Relaxed point defects in Y3AuO6 (C2/m)

Each is one defect in a periodic cell, named by the atoms that it adds and removes. Nearby atoms may have rearranged, and its site needn't be the most stable one. Unless it was free, the lattice is the bulk crystal's, which may come from another functional.

One O vacancy (Au9O53Y27), relaxed in r2SCAN:
89
Lattice="0 -10.8289 0 -7.168 16.2434 6.3787 -11.5211 0 -6.3696" pbc="T T T"
Y -11.473 0 -6.312
O -11.271 -5.414 -5.01
O -11.256 -1.855 -5.007
O -11.256 1.855 -5.007
Y -8.895 -8.892 -4.878
Y -8.895 -1.937 -4.878
Y -8.882 -5.414 -4.829
O -7.776 -7.2 -3.685
O -7.776 -3.629 -3.685
O -13.959 -1.816 -3.667
O -13.959 1.816 -3.667
O -13.992 5.414 -3.682
Au -6.083 0 -3.306
Au -5.79 -7.22 -3.155
Au -5.79 -3.609 -3.155
Au -11.974 -1.792 -3.165
Au -11.974 1.792 -3.165
Au -12.015 5.414 -3.175
O -9.966 -1.755 -2.676
O -9.966 1.755 -2.676
O -10.033 -5.414 -2.647
Y -2.711 -5.414 -1.493
Y -8.925 -3.624 -1.45
Y -15.116 1.797 -1.528
Y -8.925 3.624 -1.45
Y -15.121 5.414 -1.491
Y -15.116 9.032 -1.528
O -6.767 0 -1.443
O -6.533 -7.191 -1.325
O -6.533 -3.638 -1.325
O -12.695 -1.778 -1.325
Y -9.039 0 -1.345
O -12.695 1.778 -1.325
O -12.753 5.414 -1.343
O -2.162 -7.203 -0.24
O -2.162 -3.626 -0.24
O -8.419 -1.828 -0.189
O -8.419 1.828 -0.189
O -14.632 3.583 -0.248
O -8.404 5.414 -0.213
O -14.632 7.246 -0.248
O -14.638 10.829 -0.246
Y -6.246 -1.782 -0.065
O -2.079 0 -0.121
Y -6.246 1.782 -0.065
Y -12.475 3.62 0.043
Y -12.475 7.209 0.043
Y -6.268 5.414 0.078
Y -12.509 10.829 0.087
O -4.092 -1.777 0.249
O -4.092 1.777 0.249
O -4.111 -5.414 0.291
O -10.336 3.623 0.315
O -10.336 7.206 0.315
O -16.559 9.047 0.257
O -16.559 12.611 0.257
O -10.355 0 0.363
O -16.459 5.414 0.475
O -6.009 0 1.321
O -5.966 3.551 1.356
O -12.264 5.414 1.357
O -5.966 7.278 1.356
O -12.232 9.008 1.393
O -12.232 12.65 1.393
Y -3.572 -3.598 1.512
Y -3.574 0 1.524
Y -3.572 3.598 1.512
Y -9.804 1.829 1.593
Y -9.829 5.414 1.623
Y -9.804 9 1.593
O -8.632 3.517 2.68
O -8.632 7.312 2.68
O -8.705 10.829 2.702
Au -6.719 0 3.171
Au -6.674 3.579 3.2
Au -6.674 7.25 3.2
O -4.726 0 3.686
O -4.697 3.623 3.722
O -10.553 5.414 3.741
O -4.697 7.206 3.722
O -10.984 9.014 3.745
O -10.984 12.644 3.745
Y -9.8 7.154 4.869
Y -9.8 14.503 4.869
O -7.382 3.639 5.045
O -7.382 7.189 5.045
O -7.437 10.829 5.009
Y -7.199 9.039 6.354
Y -7.199 12.619 6.354
